Relaxed structures from a DFT study of Hf on Cu's site in Cu (Fm-3m)

They can include metastable forms and reference structures, such as a clean host or a free molecule. Learned potentials proposed many of the starting structures, and made any amorphous part.

A periodic cell (Cu215Hf), relaxed in r2SCAN:
216
Lattice="0 10.7276 10.7276 10.7276 0 10.7276 10.7276 10.7276 0" pbc="T T T"
Hf 0 0 0
Cu 1.854 1.854 0
Cu 3.605 3.605 0
Cu 5.364 5.364 0
Cu 7.123 7.123 0
Cu 8.874 8.874 0
Cu 3.596 1.802 1.802
Cu 1.802 3.596 1.802
Cu 5.37 3.579 1.791
Cu 3.579 5.37 1.791
Cu 7.148 5.358 1.791
Cu 5.358 7.148 1.791
Cu 8.925 7.132 1.802
Cu 7.132 8.925 1.802
Cu 1.854 0 1.854
Cu 0 1.854 1.854
Cu 10.728 8.874 1.854
Cu 8.874 10.728 1.854
Cu 3.605 0 3.605
Cu 1.802 1.802 3.596
Cu 5.37 1.791 3.579
Cu 0 3.605 3.605
Cu 3.583 3.583 3.583
Cu 7.152 3.576 3.576
Cu 1.791 5.37 3.579
Cu 5.364 5.364 3.579
Cu 8.936 5.358 3.579
Cu 7.144 7.144 3.583
Cu 10.728 7.123 3.605
Cu 3.576 7.152 3.576
Cu 5.358 8.936 3.579
Cu 8.925 8.925 3.596
Cu 7.123 10.728 3.605
Cu 10.728 10.728 3.563
Cu 5.364 0 5.364
Cu 3.579 1.791 5.37
Cu 7.148 1.791 5.358
Cu 1.791 3.579 5.37
Cu 5.364 3.579 5.364
Cu 8.936 3.579 5.358
Cu 0 5.364 5.364
Cu 3.579 5.364 5.364
Cu 7.149 5.364 5.364
Cu 10.728 5.364 5.364
Cu 1.791 7.148 5.358
Cu 5.364 7.149 5.364
Cu 8.936 7.148 5.37
Cu 12.519 7.148 5.37
Cu 3.579 8.936 5.358
Cu 7.148 8.936 5.37
Cu 10.728 8.94 5.363
Cu 14.307 8.936 5.37
Cu 5.364 10.728 5.364
Cu 8.94 10.728 5.363
Cu 12.515 10.728 5.363
Cu 7.148 12.519 5.37
Cu 10.728 12.515 5.363
Cu 8.936 14.307 5.37
Cu 7.123 0 7.123
Cu 5.358 1.791 7.148
Cu 8.925 1.802 7.132
Cu 7.144 3.583 7.144
Cu 10.728 3.605 7.123
Cu 1.791 5.358 7.148
Cu 5.364 5.364 7.149
Cu 8.936 5.37 7.148
Cu 12.519 5.37 7.148
Cu 0 7.123 7.123
Cu 3.583 7.144 7.144
Cu 1.802 8.925 7.132
Cu 5.37 8.936 7.148
Cu 16.086 8.936 7.148
Cu 3.605 10.728 7.123
Cu 10.728 10.728 7.149
Cu 5.37 12.519 7.148
Cu 8.936 16.086 7.148
Cu 3.576 3.576 7.152
Cu 7.152 7.152 7.152
Cu 10.728 7.153 7.153
Cu 14.303 7.152 7.152
Cu 8.941 8.941 7.153
Cu 12.515 8.941 7.153
Cu 7.153 10.728 7.153
Cu 14.302 10.728 7.153
Cu 8.941 12.515 7.153
Cu 12.515 12.515 7.153
Cu 7.152 14.303 7.152
Cu 10.728 14.302 7.153
Cu 8.874 0 8.874
Cu 7.132 1.802 8.925
Cu 10.728 1.854 8.874
Cu 5.358 3.579 8.936
Cu 8.925 3.596 8.925
Cu 3.579 5.358 8.936
Cu 7.148 5.37 8.936
Cu 10.728 5.363 8.94
Cu 14.307 5.37 8.936
Cu 1.802 7.132 8.925
Cu 5.37 7.148 8.936
Cu 16.086 7.148 8.936
Cu 8.941 7.153 8.941
Cu 12.515 7.153 8.941
Cu 0 8.874 8.874
Cu 3.596 8.925 8.925
Cu 7.153 8.941 8.941
Cu 10.728 8.94 8.94
Cu 14.302 8.941 8.941
Cu 1.854 10.728 8.874
Cu 5.363 10.728 8.94
Cu 8.94 10.728 8.94
Cu 12.515 10.728 8.94
Cu 16.093 10.728 8.94
Cu 7.153 12.515 8.941
Cu 10.728 12.515 8.94
Cu 14.302 12.515 8.941
Cu 5.37 14.307 8.936
Cu 8.941 14.302 8.941
Cu 12.515 14.302 8.941
Cu 7.148 16.086 8.936
Cu 10.728 16.093 8.94
Cu 8.874 1.854 10.728
Cu 7.123 3.605 10.728
Cu 10.728 3.563 10.728
Cu 5.364 5.364 10.728
Cu 8.94 5.363 10.728
Cu 12.515 5.363 10.728
Cu 3.605 7.123 10.728
Cu 10.728 7.149 10.728
Cu 7.153 7.153 10.728
Cu 14.302 7.153 10.728
Cu 1.854 8.874 10.728
Cu 5.363 8.94 10.728
Cu 8.94 8.94 10.728
Cu 12.515 8.94 10.728
Cu 16.093 8.94 10.728
Cu 3.563 10.728 10.728
Cu 7.149 10.728 10.728
Cu 10.728 10.728 10.728
Cu 14.306 10.728 10.728
Cu 17.892 10.728 10.728
Cu 5.363 12.515 10.728
Cu 8.94 12.515 10.728
Cu 12.515 12.515 10.728
Cu 16.093 12.515 10.728
Cu 7.153 14.302 10.728
Cu 10.728 14.306 10.728
Cu 14.302 14.302 10.728
Cu 8.94 16.093 10.728
Cu 12.515 16.093 10.728
Cu 10.728 17.892 10.728
Cu 7.148 5.37 12.519
Cu 10.728 5.363 12.515
Cu 5.37 7.148 12.519
Cu 8.941 7.153 12.515
Cu 12.515 7.153 12.515
Cu 7.153 8.941 12.515
Cu 10.728 8.94 12.515
Cu 14.302 8.941 12.515
Cu 5.363 10.728 12.515
Cu 8.94 10.728 12.515
Cu 12.515 10.728 12.515
Cu 16.093 10.728 12.515
Cu 7.153 12.515 12.515
Cu 10.728 12.515 12.515
Cu 14.302 12.515 12.515
Cu 17.859 12.53 12.53
Cu 8.941 14.302 12.515
Cu 12.515 14.302 12.515
Cu 16.086 14.307 12.519
Cu 19.653 14.323 12.53
Cu 10.728 16.093 12.515
Cu 14.307 16.086 12.519
Cu 12.53 17.859 12.53
Cu 14.323 19.653 12.53
Cu 8.936 5.37 14.307
Cu 7.152 7.152 14.303
Cu 10.728 7.153 14.302
Cu 5.37 8.936 14.307
Cu 8.941 8.941 14.302
Cu 12.515 8.941 14.302
Cu 7.153 10.728 14.302
Cu 10.728 10.728 14.306
Cu 14.302 10.728 14.302
Cu 8.941 12.515 14.302
Cu 12.515 12.515 14.302
Cu 16.086 12.519 14.307
Cu 19.653 12.53 14.323
Cu 10.728 14.302 14.302
Cu 14.303 14.303 14.303
Cu 17.872 14.311 14.311
Cu 12.519 16.086 14.307
Cu 16.091 16.091 14.306
Cu 14.311 17.872 14.311
Cu 12.53 19.653 14.323
Cu 8.936 7.148 16.086
Cu 7.148 8.936 16.086
Cu 10.728 8.94 16.093
Cu 8.94 10.728 16.093
Cu 12.515 10.728 16.093
Cu 10.728 12.515 16.093
Cu 14.307 12.519 16.086
Cu 12.519 14.307 16.086
Cu 16.091 14.306 16.091
Cu 14.306 16.091 16.091
Cu 17.877 16.091 16.091
Cu 16.091 17.877 16.091
Cu 10.728 10.728 17.892
Cu 12.53 12.53 17.859
Cu 14.311 14.311 17.872
Cu 16.091 16.091 17.877
Cu 17.872 17.872 17.872
Cu 19.653 19.653 17.859
Cu 14.323 12.53 19.653
Cu 12.53 14.323 19.653
Cu 19.653 17.859 19.653
Cu 17.859 19.653 19.653
